Relaxed structures from a DFT study of C on O's site next to C on O's site in In2O3 (Ia-3)

They can include metastable forms and reference structures, such as a clean host or a free molecule. Learned potentials proposed many of the starting structures, and made any amorphous part.

A periodic cell (C2In64O94, charge +4), relaxed in HSE06:
160
Lattice="-10.1395 0 10.1395 -10.1395 0 -10.1395 0 -10.1395 -10.1395" pbc="T T T"
In -10.473 -10.13 -17.744
O -8.908 -9.013 -16.798
O -11.688 -8.929 -16.3
In -10.133 -7.588 -15.559
In -7.625 -9.788 -15.2
O -13.694 -8.978 -14.128
O -9.028 -8.554 -14.029
O -11.256 -6.603 -13.936
O -6.276 -9.022 -13.66
In -12.702 -7.689 -12.815
In -10.41 -5.027 -12.76
In -4.734 -10.117 -12.679
In -7.617 -7.596 -12.693
O -11.301 -8.98 -11.835
O -9.087 -6.229 -11.658
O -11.215 -3.565 -11.391
O -8.543 -8.981 -11.282
O -14.148 -8.645 -11.307
O -3.956 -8.568 -11.346
O -6.237 -6.643 -11.342
O -12.041 -6.4 -10.94
In -12.551 -9.873 -10.351
In -9.999 -7.748 -10.417
In -12.729 -4.396 -10.195
In -2.531 -9.798 -10.137
In -7.615 -5.423 -10.129
In -15.4 -7.599 -10.012
C -12.52 -6.994 -9.858
In -5.067 -7.6 -9.803
In -10.125 -2.53 -9.795
O -13.617 -6.387 -9.417
C -11.909 -8.051 -9.225
O -16.568 -9.001 -9.015
O -6.629 -8.947 -9.03
O -3.503 -6.255 -9.009
O -8.624 -3.904 -9.029
O -11.711 -1.233 -9.042
O -1.107 -8.579 -8.927
O -9.005 -6.676 -8.909
O -14.168 -3.553 -8.923
O -3.864 -9.021 -8.577
O -16.309 -6.205 -8.635
O -6.259 -6.178 -8.585
O -11.385 -3.977 -8.587
O -8.934 -1.112 -8.569
In -5.396 -10.137 -7.612
In -17.717 -7.573 -7.587
In -7.56 -7.605 -7.589
In -2.536 -7.6 -7.596
In -9.813 -5.091 -7.605
In -4.731 -5.062 -7.612
In -7.648 -2.587 -7.603
In -12.669 -2.527 -7.569
In -14.938 -5.023 -7.545
In -12.587 -7.644 -7.264
O -8.926 -9.027 -6.629
O -1.188 -6.165 -6.603
O -6.279 -3.961 -6.641
O -16.435 -3.949 -6.62
O -14.009 -1.129 -6.634
O -11.323 -6.142 -6.526
O -14.128 -6.65 -6.351
O -16.302 -8.582 -6.286
O -6.171 -8.585 -6.266
O -9.058 -3.529 -6.273
O -11.242 -1.56 -6.272
O -3.947 -6.6 -6.248
O -18.702 -6.251 -6.19
O -8.565 -6.272 -6.188
O -13.666 -3.893 -6.18
O -3.524 -3.808 -6.186
O -11.572 -9.013 -6.103
O -6.671 -1.244 -6.138
In -5.098 -2.559 -5.408
In -15.221 -2.515 -5.396
In -10.058 -7.565 -5.336
In -7.578 -9.812 -5.059
In -2.551 -5.377 -5.081
In -17.741 -4.718 -5.071
In -7.625 -4.723 -5.074
In -12.663 -0.355 -5.079
In -12.676 -5.364 -5.004
In -15.23 -7.608 -4.708
In -5.097 -7.589 -4.746
In -10.144 -2.541 -4.729
O -13.64 -8.921 -3.982
O -16.789 -6.265 -3.96
O -6.642 -6.26 -3.985
O -1.556 -3.866 -3.972
O -8.579 -1.198 -3.972
O -9.017 -8.601 -3.852
O -11.7 -3.86 -3.937
O -16.317 -3.506 -3.872
O -6.202 -3.498 -3.879
O -14.094 -1.574 -3.872
O -3.973 -1.541 -3.934
O -11.254 -6.631 -3.845
O -6.276 -9.016 -3.497
O -14.03 -6.187 -3.541
O -3.868 -6.194 -3.48
O -8.952 -3.954 -3.502
O -19.045 -3.945 -3.521
O -11.346 -1.12 -3.504
In -7.646 -7.592 -2.571
In -5.431 -5.038 -2.586
In -2.541 -2.498 -2.6
In -14.914 -0.048 -2.573
In -9.773 -0.024 -2.59
In -12.664 -7.602 -2.521
In -15.564 -5.075 -2.533
In -10.487 -5.06 -2.509
In -12.684 -2.558 -2.542
In -17.729 -2.533 -2.538
In -7.622 -2.531 -2.543
O -11.319 -9.028 -1.551
O -8.967 -6.191 -1.561
O -14.027 -3.972 -1.563
O -3.898 -3.883 -1.627
O -6.271 -1.1 -1.592
O -16.398 -1.14 -1.546
O -6.26 -6.569 -1.285
O -11.265 -3.488 -1.179
O -19.171 -1.581 -1.198
O -9.026 -1.551 -1.192
O -8.527 -8.94 -1.068
O -11.707 -6.265 -1.096
O -16.803 -3.892 -1.113
O -6.64 -3.86 -1.127
O -13.641 -1.223 -1.118
O -3.496 -1.203 -1.133
In -5.117 -2.498 -0.373
In -10.136 -7.609 -0.323
In -15.228 -2.575 -0.342
In -7.651 -5.366 -0.032
In -12.673 -4.729 0.007
In -17.745 -0.378 -0.006
In -7.574 -0.354 -0.003
In -10.123 -2.534 0.335
O -8.575 -3.87 1.123
O -8.967 -6.636 1.201
O -14.089 -3.483 1.195
O -16.364 -1.611 1.205
O -6.174 -1.569 1.194
O -11.636 -1.039 1.159
O -11.332 -3.9 1.57
O -8.922 -1.125 1.567
In -9.802 -5.048 2.544
In -12.697 -2.505 2.504
In -7.594 -2.531 2.536
In -15.705 -0.112 2.611
In -10.38 -0.153 2.703
O -13.973 -0.927 3.364
O -9.027 -3.483 3.873
O -11.306 -1.62 3.906
O -6.626 -1.196 3.949
In -12.686 -0.349 5.096
In -10.118 -2.527 5.418
O -8.571 -1.194 6.193
O -11.327 -1.112 6.634
In -9.792 -0.006 7.63

A periodic cell (C2In64O94, charge +2), relaxed in HSE06:
160
Lattice="-10.1395 0 10.1395 -10.1395 0 -10.1395 0 -10.1395 -10.1395" pbc="T T T"
O -8.934 -9.039 -16.794
O -11.702 -8.942 -16.327
In -10.14 -7.604 -15.573
In -7.599 -9.805 -15.235
O -13.659 -8.947 -14.107
O -9.028 -8.562 -14.019
O -11.253 -6.647 -14.019
O -6.246 -9.04 -13.674
In -12.738 -7.596 -12.723
In -7.543 -7.613 -12.724
In -10.509 -5.033 -12.711
O -11.377 -9.081 -11.66
O -8.903 -6.128 -11.66
O -14.113 -8.586 -11.351
O -6.167 -6.623 -11.352
O -8.538 -8.95 -11.346
O -3.962 -8.579 -11.341
O -11.742 -6.259 -11.346
O -11.265 -3.519 -11.329
In -10.14 -7.604 -10.863
In -12.77 -9.851 -10.191
In -7.51 -5.358 -10.191
In -2.534 -9.802 -10.136
In -12.688 -4.729 -10.149
In -15.206 -7.587 -9.806
In -5.074 -7.622 -9.806
In -10.154 -2.558 -9.795
O -16.726 -8.959 -9.026
O -6.645 -8.946 -9.024
O -13.635 -6.263 -9.024
O -3.555 -6.25 -9.026
O -8.633 -4.068 -8.983
O -11.701 -1.2 -9.023
O -1.119 -8.579 -8.933
O -14.097 -3.504 -8.948
C -10.714 -7.848 -8.68
C -9.565 -7.358 -8.681
O -13.916 -9.007 -8.59
O -3.883 -9.022 -8.581
O -16.398 -6.186 -8.581
O -6.364 -6.201 -8.591
O -11.355 -3.954 -8.563
O -8.944 -1.19 -8.569
In -17.736 -7.602 -7.61
In -2.544 -7.607 -7.61
In -4.742 -5.07 -7.612
In -14.877 -5.049 -7.61
In -7.592 -2.556 -7.603
In -12.692 -2.523 -7.604
In -10.48 -0.015 -7.606
In -7.554 -7.659 -7.529
In -12.726 -7.55 -7.529
In -9.888 -4.976 -7.458
O -1.206 -6.17 -6.655
O -16.409 -3.959 -6.635
O -6.276 -3.975 -6.646
O -14.01 -1.11 -6.635
O -8.907 -9.075 -6.519
O -11.373 -6.134 -6.519
O -16.309 -8.58 -6.282
O -6.154 -8.597 -6.254
O -14.127 -6.611 -6.254
O -3.971 -6.629 -6.282
O -11.254 -1.574 -6.259
O -11.681 -8.955 -6.231
O -18.717 -6.267 -6.187
O -8.6 -6.254 -6.231
O -13.653 -3.867 -6.176
O -3.519 -3.864 -6.197
O -9.013 -3.474 -6.235
O -6.622 -1.206 -6.197
In -10.14 -7.604 -5.358
In -15.21 -2.535 -5.413
In -5.07 -2.535 -5.414
In -2.542 -5.404 -5.095
In -17.747 -4.729 -5.08
In -7.603 -4.728 -5.056
In -12.673 -0.339 -5.08
In -7.577 -9.828 -5.012
In -12.703 -5.381 -5.012
In -15.2 -7.619 -4.732
In -5.08 -7.59 -4.732
In -10.145 -2.523 -4.705
O -13.622 -8.936 -3.963
O -16.761 -6.262 -3.968
O -6.659 -6.273 -3.963
O -1.581 -3.87 -3.966
O -8.56 -1.199 -3.966
O -11.697 -3.864 -3.933
O -16.33 -3.504 -3.878
O -6.185 -3.507 -3.883
O -14.09 -1.566 -3.878
O -3.956 -1.563 -3.883
O -9.03 -8.575 -3.83
O -11.25 -6.633 -3.83
O -6.268 -9.013 -3.497
O -14.013 -6.196 -3.496
O -3.895 -6.168 -3.534
O -19.081 -3.97 -3.497
O -8.947 -3.952 -3.496
O -11.339 -1.099 -3.498
In -15.53 -5.054 -2.566
In -14.89 -0.016 -2.566
In -9.772 -0.037 -2.571
In -12.666 -7.604 -2.512
In -7.614 -7.605 -2.512
In -10.475 -5.065 -2.505
In -5.424 -5.065 -2.538
In -17.745 -2.526 -2.543
In -12.675 -2.543 -2.543
In -7.594 -2.538 -2.534
In -2.547 -2.531 -2.534
In -4.717 -0.005 -2.538
O -14.012 -3.958 -1.569
O -3.878 -3.959 -1.571
O -16.408 -1.111 -1.569
O -6.262 -1.11 -1.571
O -11.336 -9.024 -1.546
O -8.944 -6.185 -1.546
O -6.179 -6.63 -1.202
O -11.257 -3.476 -1.177
O -19.162 -1.593 -1.177
O -9.015 -1.551 -1.189
O -8.575 -8.956 -1.082
O -11.706 -6.253 -1.082
O -6.637 -3.872 -1.115
O -16.756 -3.843 -1.13
O -13.663 -1.227 -1.13
O -3.503 -1.198 -1.115
In -15.21 -2.535 -0.35
In -10.14 -7.604 -0.323
In -5.07 -2.535 -0.348
In -7.607 -5.407 0.004
In -12.678 -4.715 0.008
In -17.742 -0.355 0.008
In -7.592 -0.341 -0.009
In -10.126 -2.511 0.345
O -8.58 -3.869 1.116
O -9.022 -6.63 1.207
O -14.091 -3.484 1.193
O -16.329 -1.585 1.193
O -6.183 -1.565 1.191
O -11.647 -1.001 1.156
O -11.337 -3.879 1.57
O -8.925 -1.115 1.577
In -9.8 -5.054 2.534
In -12.689 -2.513 2.537
In -7.588 -2.546 2.535
In -15.538 0.001 2.527
In -5.403 -0.02 2.53
In -10.393 -0.093 2.682
O -14.004 -1.095 3.493
O -9.026 -3.495 3.88
O -11.267 -1.596 3.905
O -6.627 -1.202 3.963
In -12.677 -0.341 5.084
In -10.136 -2.547 5.434
O -8.584 -1.205 6.207
O -11.334 -1.118 6.644
In -9.805 -0.004 7.634

A periodic cell (C2In64O94, charge +4), relaxed in DD-r2SCAN (23.2% exact exchange):
160
Lattice="-10.079 0 10.079 -10.079 0 -10.079 0 -10.079 -10.079" pbc="T T T"
In -10.411 -10.072 -17.638
O -8.852 -8.964 -16.7
O -11.62 -8.876 -16.199
In -10.073 -7.544 -15.465
In -7.579 -9.733 -15.112
O -13.611 -8.925 -14.042
O -8.977 -8.506 -13.945
O -11.186 -6.569 -13.851
O -6.24 -8.975 -13.579
In -12.624 -7.643 -12.732
In -10.35 -5.002 -12.681
In -4.705 -10.06 -12.605
In -7.572 -7.555 -12.617
O -11.229 -8.928 -11.759
O -9.027 -6.194 -11.59
O -3.935 -8.521 -11.282
O -6.196 -6.607 -11.276
O -11.146 -3.547 -11.321
O -8.487 -8.93 -11.216
O -14.057 -8.595 -11.241
O -11.953 -6.372 -10.867
In -9.938 -7.706 -10.359
In -12.475 -9.827 -10.29
In -2.516 -9.742 -10.077
In -7.572 -5.394 -10.07
In -12.651 -4.379 -10.132
In -15.301 -7.554 -9.951
C -12.436 -6.963 -9.783
In -5.037 -7.557 -9.746
In -10.064 -2.518 -9.738
O -13.531 -6.345 -9.351
C -11.84 -8.02 -9.153
O -16.47 -8.948 -8.965
O -6.59 -8.892 -8.979
O -3.483 -6.223 -8.958
O -8.573 -3.883 -8.978
O -11.642 -1.231 -8.99
O -1.098 -8.53 -8.872
O -8.96 -6.641 -8.855
O -14.084 -3.53 -8.87
O -16.214 -6.168 -8.586
O -3.839 -8.972 -8.526
O -6.225 -6.14 -8.534
O -11.319 -3.961 -8.534
O -8.878 -1.105 -8.518
In -2.521 -7.557 -7.55
In -9.759 -5.065 -7.559
In -4.704 -5.034 -7.567
In -7.603 -2.574 -7.558
In -7.514 -7.56 -7.543
In -17.61 -7.532 -7.545
In -14.846 -4.995 -7.505
In -12.594 -2.514 -7.524
In -12.531 -7.609 -7.206
O -8.87 -8.975 -6.592
O -1.183 -6.128 -6.564
O -16.338 -3.93 -6.583
O -6.243 -3.942 -6.602
O -13.924 -1.121 -6.595
O -11.264 -6.11 -6.489
O -16.2 -8.533 -6.252
O -14.056 -6.607 -6.306
O -6.131 -8.536 -6.229
O -3.926 -6.564 -6.212
O -18.589 -6.219 -6.151
O -8.515 -6.237 -6.151
O -9.008 -3.51 -6.238
O -11.173 -1.553 -6.236
O -11.499 -8.962 -6.058
O -13.583 -3.869 -6.142
O -3.501 -3.785 -6.145
O -6.63 -1.24 -6.102
In -15.131 -2.504 -5.365
In -5.067 -2.544 -5.377
In -10 -7.521 -5.305
In -7.534 -9.755 -5.029
In -12.602 -5.333 -4.974
In -2.536 -5.347 -5.05
In -17.635 -4.692 -5.042
In -7.579 -4.696 -5.044
In -12.588 -0.355 -5.048
In -15.142 -7.564 -4.678
In -5.064 -7.546 -4.716
In -10.083 -2.528 -4.701
O -13.557 -8.867 -3.965
O -6.602 -6.225 -3.966
O -8.526 -1.196 -3.954
O -16.691 -6.232 -3.938
O -11.63 -3.836 -3.918
O -1.546 -3.844 -3.949
O -6.162 -3.477 -3.856
O -3.951 -1.536 -3.907
O -8.966 -8.551 -3.828
O -11.185 -6.593 -3.82
O -16.216 -3.488 -3.847
O -14.012 -1.569 -3.848
O -6.24 -8.965 -3.473
O -13.945 -6.15 -3.516
O -3.841 -6.157 -3.457
O -18.93 -3.928 -3.498
O -8.897 -3.936 -3.481
O -11.281 -1.111 -3.479
In -7.6 -7.547 -2.556
In -5.397 -5.009 -2.571
In -2.524 -2.488 -2.582
In -14.826 -0.051 -2.558
In -9.711 -0.027 -2.576
In -12.589 -7.559 -2.507
In -15.471 -5.048 -2.517
In -10.424 -5.031 -2.494
In -17.624 -2.519 -2.523
In -12.61 -2.547 -2.528
In -7.575 -2.519 -2.529
O -8.91 -6.152 -1.552
O -13.942 -3.955 -1.553
O -3.871 -3.869 -1.617
O -6.233 -1.095 -1.583
O -11.253 -8.978 -1.543
O -16.303 -1.132 -1.537
O -6.215 -6.533 -1.281
O -11.196 -3.469 -1.174
O -19.058 -1.574 -1.193
O -8.974 -1.546 -1.188
O -8.475 -8.885 -1.059
O -11.636 -6.232 -1.087
O -16.705 -3.869 -1.104
O -6.598 -3.837 -1.118
O -13.564 -1.224 -1.109
O -3.473 -1.201 -1.124
In -5.083 -2.486 -0.37
In -10.075 -7.565 -0.321
In -15.139 -2.564 -0.339
In -7.602 -5.337 -0.032
In -12.598 -4.704 0.007
In -17.639 -0.376 -0.005
In -7.527 -0.354 -0.003
In -10.062 -2.522 0.333
O -8.521 -3.847 1.114
O -11.566 -1.044 1.149
O -8.916 -6.599 1.195
O -14.007 -3.464 1.191
O -16.263 -1.605 1.199
O -6.134 -1.561 1.189
O -11.265 -3.884 1.561
O -8.868 -1.115 1.556
In -9.743 -5.022 2.528
In -12.618 -2.495 2.491
In -7.549 -2.518 2.521
In -5.364 0.001 2.513
In -15.608 -0.111 2.592
In -10.32 -0.148 2.682
O -13.884 -0.919 3.343
O -8.975 -3.465 3.847
O -11.234 -1.614 3.88
O -6.588 -1.192 3.928
In -12.606 -0.353 5.068
In -10.057 -2.516 5.386
O -8.518 -1.191 6.152
O -11.26 -1.107 6.597
In -9.733 -0.007 7.584

A periodic cell (C2In64O94, charge +2), relaxed in DD-r2SCAN (23.2% exact exchange):
160
Lattice="-10.079 0 10.079 -10.079 0 -10.079 0 -10.079 -10.079" pbc="T T T"
O -8.878 -8.987 -16.694
O -11.633 -8.888 -16.226
In -10.079 -7.559 -15.48
In -7.553 -9.747 -15.144
O -13.577 -8.893 -14.025
O -8.977 -8.51 -13.932
O -11.182 -6.608 -13.933
O -6.212 -8.99 -13.592
In -12.662 -7.552 -12.648
In -7.497 -7.567 -12.648
In -10.444 -5.001 -12.637
O -11.311 -9.031 -11.598
O -8.848 -6.088 -11.598
O -8.485 -8.895 -11.276
O -14.029 -8.534 -11.283
O -3.943 -8.528 -11.274
O -6.13 -6.584 -11.283
O -11.674 -6.223 -11.277
O -11.194 -3.497 -11.264
In -10.079 -7.559 -10.81
In -12.689 -9.79 -10.128
In -2.519 -9.745 -10.075
In -7.47 -5.328 -10.128
In -12.611 -4.703 -10.088
In -5.046 -7.577 -9.746
In -15.113 -7.541 -9.746
In -10.092 -2.544 -9.737
O -16.626 -8.903 -8.975
O -6.611 -8.887 -8.969
O -13.548 -6.231 -8.968
O -3.534 -6.216 -8.975
O -11.631 -1.197 -8.973
O -1.111 -8.528 -8.878
O -8.58 -4.035 -8.931
O -14.016 -3.484 -8.893
C -10.637 -7.834 -8.637
C -9.521 -7.283 -8.637
O -13.831 -8.957 -8.535
O -3.859 -8.972 -8.529
O -6.328 -6.161 -8.535
O -16.3 -6.146 -8.529
O -11.29 -3.936 -8.513
O -8.888 -1.178 -8.517
In -17.629 -7.556 -7.564
In -2.529 -7.562 -7.564
In -14.788 -5.019 -7.563
In -4.715 -5.04 -7.567
In -12.616 -2.509 -7.56
In -7.547 -2.542 -7.558
In -10.417 -0.015 -7.561
In -7.506 -7.61 -7.476
In -12.653 -7.508 -7.476
In -9.829 -4.951 -7.417
O -1.201 -6.132 -6.615
O -6.24 -3.954 -6.606
O -16.313 -3.937 -6.596
O -13.925 -1.102 -6.596
O -8.85 -9.019 -6.482
O -11.309 -6.099 -6.482
O -11.611 -8.9 -6.189
O -16.208 -8.528 -6.246
O -6.111 -8.548 -6.214
O -14.048 -6.57 -6.214
O -3.95 -6.59 -6.246
O -8.548 -6.219 -6.188
O -3.496 -3.839 -6.158
O -8.962 -3.454 -6.2
O -11.184 -1.566 -6.226
O -6.583 -1.201 -6.158
O -18.605 -6.231 -6.147
O -13.569 -3.842 -6.137
In -15.119 -2.52 -5.38
In -5.04 -2.52 -5.382
In -10.079 -7.559 -5.324
In -2.526 -5.372 -5.065
In -17.64 -4.701 -5.05
In -12.598 -0.338 -5.05
In -7.53 -9.769 -4.98
In -12.629 -5.349 -4.98
In -7.558 -4.699 -5.025
In -15.11 -7.574 -4.702
In -5.049 -7.545 -4.702
In -10.085 -2.509 -4.679
O -13.54 -8.881 -3.941
O -16.661 -6.226 -3.946
O -6.619 -6.237 -3.941
O -11.627 -3.84 -3.912
O -1.571 -3.845 -3.946
O -16.229 -3.482 -3.852
O -6.145 -3.485 -3.857
O -14.009 -1.558 -3.852
O -3.935 -1.555 -3.857
O -8.509 -1.195 -3.946
O -8.978 -8.524 -3.805
O -11.181 -6.594 -3.805
O -6.231 -8.961 -3.471
O -13.928 -6.158 -3.471
O -3.868 -6.128 -3.513
O -18.964 -3.948 -3.478
O -8.891 -3.931 -3.474
O -11.274 -1.092 -3.478
In -9.715 -0.038 -2.558
In -12.591 -7.559 -2.495
In -7.567 -7.56 -2.495
In -15.438 -5.023 -2.548
In -10.412 -5.034 -2.489
In -5.391 -5.034 -2.523
In -17.638 -2.511 -2.527
In -12.6 -2.528 -2.527
In -7.549 -2.522 -2.519
In -2.531 -2.517 -2.519
In -14.8 -0.016 -2.548
In -4.689 -0.006 -2.523
O -13.926 -3.938 -1.558
O -3.852 -3.939 -1.561
O -16.312 -1.102 -1.558
O -6.227 -1.1 -1.562
O -11.271 -8.973 -1.537
O -8.888 -6.146 -1.537
O -6.137 -6.591 -1.195
O -11.188 -3.456 -1.172
O -19.05 -1.584 -1.172
O -8.965 -1.542 -1.185
O -8.523 -8.9 -1.072
O -11.636 -6.219 -1.072
O -16.658 -3.819 -1.119
O -6.598 -3.846 -1.105
O -13.579 -1.22 -1.119
O -3.482 -1.193 -1.105
In -10.079 -7.559 -0.32
In -15.119 -2.52 -0.347
In -5.04 -2.52 -0.345
In -7.561 -5.373 0.004
In -12.602 -4.689 0.009
In -17.636 -0.351 0.009
In -7.548 -0.337 -0.009
In -10.067 -2.496 0.342
O -8.528 -3.843 1.106
O -11.578 -1.004 1.148
O -8.969 -6.591 1.202
O -14.01 -3.464 1.189
O -16.228 -1.576 1.189
O -6.143 -1.555 1.186
O -11.271 -3.862 1.561
O -8.869 -1.104 1.566
In -9.742 -5.025 2.518
In -12.612 -2.497 2.521
In -7.543 -2.531 2.519
In -15.444 0 2.512
In -5.371 -0.02 2.516
In -10.33 -0.088 2.662
O -13.918 -1.086 3.473
O -8.975 -3.473 3.854
O -11.197 -1.586 3.879
O -6.59 -1.198 3.942
In -12.601 -0.341 5.054
In -10.074 -2.53 5.4
O -8.532 -1.199 6.167
O -11.268 -1.109 6.605
In -9.746 -0.005 7.59

A periodic cell (C2In64O94, charge +4), relaxed in r2SCAN:
160
Lattice="-10.1569 0 10.1569 -10.1569 0 -10.1569 0 -10.1569 -10.1569" pbc="T T T"
In -10.492 -10.149 -17.775
O -8.922 -9.031 -16.83
O -11.71 -8.946 -16.327
In -10.15 -7.603 -15.586
In -7.637 -9.809 -15.229
O -13.715 -8.996 -14.149
O -9.046 -8.572 -14.054
O -11.274 -6.622 -13.96
O -6.288 -9.042 -13.682
In -12.721 -7.703 -12.827
In -10.429 -5.042 -12.779
In -4.741 -10.138 -12.702
In -7.632 -7.611 -12.716
O -11.315 -8.998 -11.846
O -9.097 -6.244 -11.681
O -3.964 -8.585 -11.367
O -6.245 -6.659 -11.362
O -11.231 -3.571 -11.41
O -8.551 -9.001 -11.306
O -14.167 -8.662 -11.328
O -12.038 -6.417 -10.948
In -12.578 -9.9 -10.363
In -10.017 -7.769 -10.437
In -2.535 -9.816 -10.155
In -12.749 -4.41 -10.211
In -7.631 -5.436 -10.149
In -15.417 -7.613 -10.025
C -12.53 -7.012 -9.857
In -5.077 -7.616 -9.821
In -10.142 -2.537 -9.812
O -13.634 -6.387 -9.421
C -11.936 -8.08 -9.227
O -11.732 -1.236 -9.057
O -16.607 -9.015 -9.034
O -6.643 -8.962 -9.047
O -3.509 -6.27 -9.025
O -8.637 -3.914 -9.046
O -1.108 -8.593 -8.942
O -9.029 -6.694 -8.926
O -14.193 -3.552 -8.938
O -16.336 -6.215 -8.65
O -3.87 -9.039 -8.59
O -6.272 -6.189 -8.6
O -11.404 -3.987 -8.599
O -8.948 -1.115 -8.583
In -17.744 -7.591 -7.604
In -7.573 -7.618 -7.603
In -2.54 -7.616 -7.608
In -9.835 -5.104 -7.619
In -4.739 -5.073 -7.625
In -14.958 -5.033 -7.562
In -7.661 -2.592 -7.616
In -12.692 -2.532 -7.583
In -12.635 -7.675 -7.266
O -6.289 -3.97 -6.655
O -8.94 -9.041 -6.644
O -1.191 -6.177 -6.615
O -16.463 -3.958 -6.636
O -14.034 -1.13 -6.646
O -11.352 -6.164 -6.547
O -16.325 -8.598 -6.298
O -6.181 -8.601 -6.276
O -14.163 -6.656 -6.347
O -3.956 -6.617 -6.258
O -9.077 -3.536 -6.285
O -11.26 -1.565 -6.283
O -18.73 -6.265 -6.2
O -8.579 -6.282 -6.201
O -13.686 -3.899 -6.191
O -3.526 -3.82 -6.195
O -6.684 -1.247 -6.152
O -11.591 -9.035 -6.105
In -5.104 -2.562 -5.422
In -15.248 -2.522 -5.407
In -10.078 -7.579 -5.35
In -7.593 -9.829 -5.068
In -2.555 -5.391 -5.087
In -17.771 -4.727 -5.082
In -7.637 -4.731 -5.084
In -12.685 -0.358 -5.087
In -12.699 -5.378 -5.015
In -5.103 -7.605 -4.751
In -15.259 -7.623 -4.712
In -10.161 -2.548 -4.737
O -13.661 -8.938 -3.992
O -16.821 -6.278 -3.968
O -6.654 -6.272 -3.994
O -1.558 -3.876 -3.978
O -8.591 -1.205 -3.983
O -9.034 -8.616 -3.86
O -11.273 -6.646 -3.852
O -11.721 -3.868 -3.948
O -16.343 -3.513 -3.878
O -6.21 -3.501 -3.888
O -14.118 -1.582 -3.879
O -3.98 -1.55 -3.935
O -6.287 -9.033 -3.5
O -14.053 -6.2 -3.54
O -3.872 -6.207 -3.48
O -19.077 -3.956 -3.525
O -8.966 -3.965 -3.507
O -11.367 -1.123 -3.506
In -7.658 -7.606 -2.576
In -5.44 -5.048 -2.591
In -2.542 -2.507 -2.601
In -14.94 -0.052 -2.579
In -9.788 -0.028 -2.595
In -12.686 -7.618 -2.526
In -15.591 -5.086 -2.537
In -10.505 -5.07 -2.515
In -12.707 -2.567 -2.548
In -17.76 -2.539 -2.543
In -7.634 -2.538 -2.549
O -11.339 -9.046 -1.556
O -8.98 -6.202 -1.566
O -14.05 -3.983 -1.566
O -3.903 -3.897 -1.631
O -16.428 -1.142 -1.55
O -6.281 -1.104 -1.597
O -6.265 -6.584 -1.288
O -11.284 -3.495 -1.183
O -19.204 -1.587 -1.201
O -9.041 -1.56 -1.196
O -8.54 -8.955 -1.071
O -11.727 -6.279 -1.097
O -16.834 -3.9 -1.114
O -6.65 -3.868 -1.129
O -13.668 -1.232 -1.121
O -3.499 -1.208 -1.133
In -5.123 -2.504 -0.373
In -10.152 -7.624 -0.324
In -15.255 -2.584 -0.342
In -7.66 -5.378 -0.032
In -12.695 -4.741 0.007
In -17.776 -0.378 -0.006
In -7.586 -0.357 -0.004
In -10.141 -2.542 0.335
O -8.587 -3.877 1.124
O -8.983 -6.651 1.202
O -14.114 -3.491 1.198
O -16.388 -1.617 1.207
O -6.184 -1.574 1.197
O -11.66 -1.053 1.162
O -11.351 -3.915 1.573
O -8.939 -1.125 1.568
In -9.817 -5.062 2.547
In -12.716 -2.517 2.51
In -7.608 -2.537 2.54
In -5.407 0.001 2.532
In -15.724 -0.11 2.61
In -10.401 -0.149 2.703
O -13.997 -0.94 3.378
O -9.043 -3.491 3.878
O -11.323 -1.629 3.912
O -6.641 -1.2 3.956
In -12.705 -0.357 5.109
In -10.134 -2.535 5.428
O -8.583 -1.198 6.202
O -11.344 -1.117 6.648
In -9.807 -0.007 7.642
